Relaxed surfaces of O6Ra2Os (Fm-3m)

Miller indices refer to the conventional cell with roughly a = 8.4 Å. A slab's termination, or an adsorbate's site, needn't be the most stable one. Unless it was free, the lattice is the bulk crystal's, which may come from another functional.

A (111) slab (18 O, 3 Os and 6 Ra atoms), relaxed in r2SCAN with the first 9 atoms held:
27
Lattice="5.9394 0 0 -2.9697 5.1437 0 0 0 28.0438" pbc="T T F"
Ra 0 0 12.81
O -1.308 2.674 12.954
O 1.308 2.674 12.954
O 0 4.939 12.954
Os 0 3.429 14.022
O 0 1.919 15.09
O -1.308 4.184 15.09
O 1.308 4.184 15.09
Ra 2.97 1.715 15.234
O 0 1.537 8.122
O -1.639 4.375 8.122
O 1.639 4.375 8.122
Ra 2.97 1.715 8.207
Os 0 0 9.107
O 1.302 0.752 10.234
O 4.637 0.752 10.234
O 2.97 3.64 10.234
Ra 0 3.429 10.442
Ra 0 3.429 17.602
O 1.668 0.963 17.81
O 4.272 0.963 17.81
O 2.97 3.218 17.81
Os 2.97 1.715 18.937
Ra 0 0 19.837
O 2.97 0.178 19.921
O 1.639 2.483 19.921
O 4.301 2.483 19.921

A (221) slab (48 O, 8 Os and 16 Ra atoms), relaxed in r2SCAN with the first 32 atoms held:
72
Lattice="5.9394 0 0 0 17.8183 0 0 0 28.1853" pbc="T T F"
O 1.662 5.385 11.826
O 4.277 5.385 11.826
Os 0 9.899 11.993
O 1.662 14.413 12.16
O 4.277 14.413 12.16
O 0 8.155 12.609
Ra 2.97 7.919 12.693
Ra 0 16.828 12.693
O 2.97 16.592 12.776
O 1.308 10.335 13.226
O 4.632 10.335 13.226
Os 2.97 14.849 13.393
O 1.308 1.544 13.56
O 4.632 1.544 13.56
O 2.97 13.105 14.009
Ra 2.97 3.96 14.093
Ra 0 12.869 14.093
O 0 3.723 14.176
O 1.662 15.284 14.626
O 4.277 15.284 14.626
Os 0 1.98 14.793
O 1.662 6.493 14.96
O 4.277 6.493 14.96
O 0 0.236 15.409
Ra 2.97 0 15.493
Ra 0 8.909 15.493
O 2.97 8.673 15.576
O 1.308 2.416 16.026
O 4.632 2.416 16.026
Os 2.97 6.929 16.193
O 1.308 11.443 16.36
O 4.632 11.443 16.36
O 1.386 17.417 8.009
O 4.553 17.417 8.009
O 0 1.755 8.637
Ra 2.97 1.961 8.721
Os 0 17.794 9.073
O 1.644 4.515 9.375
O 4.295 4.515 9.375
O 0 16.135 9.855
O 2.97 6.73 10.029
Ra 2.97 16.136 10.035
Ra 0 6.838 10.108
O 1.305 0.456 10.442
O 4.634 0.456 10.442
Os 2.97 4.972 10.547
O 1.326 9.453 10.802
O 4.613 9.453 10.802
O 2.97 3.226 11.218
Ra 0 2.879 11.297
O 0 11.654 11.435
Ra 2.97 11.754 11.515
Ra 0 5.074 16.67
O 2.97 5.174 16.75
Ra 2.97 13.949 16.888
O 0 13.602 16.967
O 1.644 7.375 17.383
O 4.296 7.375 17.383
Os 0 11.857 17.638
O 1.665 16.372 17.743
O 4.275 16.372 17.743
Ra 2.97 9.99 18.078
Ra 0 0.692 18.15
O 0 10.099 18.156
O 2.97 0.694 18.33
O 1.326 12.313 18.81
O 4.614 12.313 18.81
Os 2.97 16.852 19.112
Ra 0 14.868 19.464
O 2.97 15.073 19.548
O 1.583 17.229 20.176
O 4.356 17.229 20.176

A (331) slab (36 O, 6 Os and 12 Ra atoms), relaxed in r2SCAN with the first 26 atoms held:
54
Lattice="5.9394 0 0 2.9697 12.9447 0 0 0 28.1006" pbc="T T F"
Ra 5.939 4.088 11.642
O 2.97 4.332 11.584
O 4.632 10.601 11.814
O 7.247 10.601 11.814
O 1.662 6.432 12.433
O 4.277 6.432 12.433
Ra 0 0 12.605
O 5.939 12.701 12.663
Os 5.939 10.901 13.087
O 5.939 9.101 13.511
Ra 2.97 8.857 13.569
O 1.308 2.425 13.741
O 4.632 2.425 13.741
O 4.632 11.201 14.36
O 7.247 11.201 14.36
Ra 2.97 4.769 14.532
O 5.939 4.525 14.59
Os 5.939 2.725 15.014
O 5.939 0.925 15.438
Ra 2.97 0.681 15.496
O 1.662 7.194 15.668
O 4.277 7.194 15.668
O 1.308 3.025 16.287
O 4.632 3.025 16.287
O 2.97 9.294 16.517
Ra 5.939 9.538 16.459
O 1.384 1.102 8.031
O 4.555 1.102 8.031
O 5.939 3.186 8.878
Ra 2.97 3.347 8.962
Os 5.939 1.371 9.136
O 2.97 12.577 9.731
O 1.64 5.831 9.903
O 4.299 5.831 9.903
Ra 5.939 12.552 9.892
O 1.304 1.704 10.538
O 4.636 1.704 10.538
O 2.97 7.949 10.787
Ra 5.939 8.033 10.912
Os 2.97 6.145 11.113
Os 2.97 7.481 16.988
Ra 5.939 5.593 17.189
O 2.97 5.677 17.314
O 4.636 11.922 17.563
O 7.243 11.922 17.563
Ra 5.939 1.074 18.209
O 4.299 7.795 18.198
O 7.579 7.795 18.198
O 2.97 1.049 18.369
Os 5.939 12.255 18.965
Ra 2.97 10.279 19.139
O 5.939 10.44 19.223
O 4.555 12.524 20.07
O 7.324 12.524 20.07

A (110) slab (24 O, 4 Os and 8 Ra atoms), relaxed in r2SCAN with the first 14 atoms held:
36
Lattice="5.9394 0 0 0 8.3996 0 0 0 27.4445" pbc="T T F"
Ra 0 2.1 12.237
O 2.97 2.35 12.237
Os 2.97 4.2 12.237
O 2.97 6.049 12.237
Ra 0 6.3 12.237
O 1.662 4.2 13.545
O 4.277 4.2 13.545
O 1.308 0 13.899
O 4.632 0 13.899
Os 0 0 15.207
O 0 1.849 15.207
Ra 2.97 2.1 15.207
Ra 2.97 6.3 15.207
O 0 6.55 15.207
O 1.384 0 8.041
O 4.555 0 8.041
Os 0 0 9.175
O 0 1.825 9.355
O 0 6.575 9.355
Ra 2.97 1.915 9.496
Ra 2.97 6.484 9.496
O 1.305 0 10.621
O 4.635 0 10.621
O 1.678 4.2 10.904
O 4.261 4.2 10.904
O 1.291 0 16.541
O 4.648 0 16.541
O 1.665 4.2 16.823
O 4.275 4.2 16.823
Ra 0 2.284 17.949
Ra 0 6.115 17.949
O 2.97 2.375 18.09
O 2.97 6.025 18.09
Os 2.97 4.2 18.269
O 1.586 4.2 19.404
O 4.354 4.2 19.404
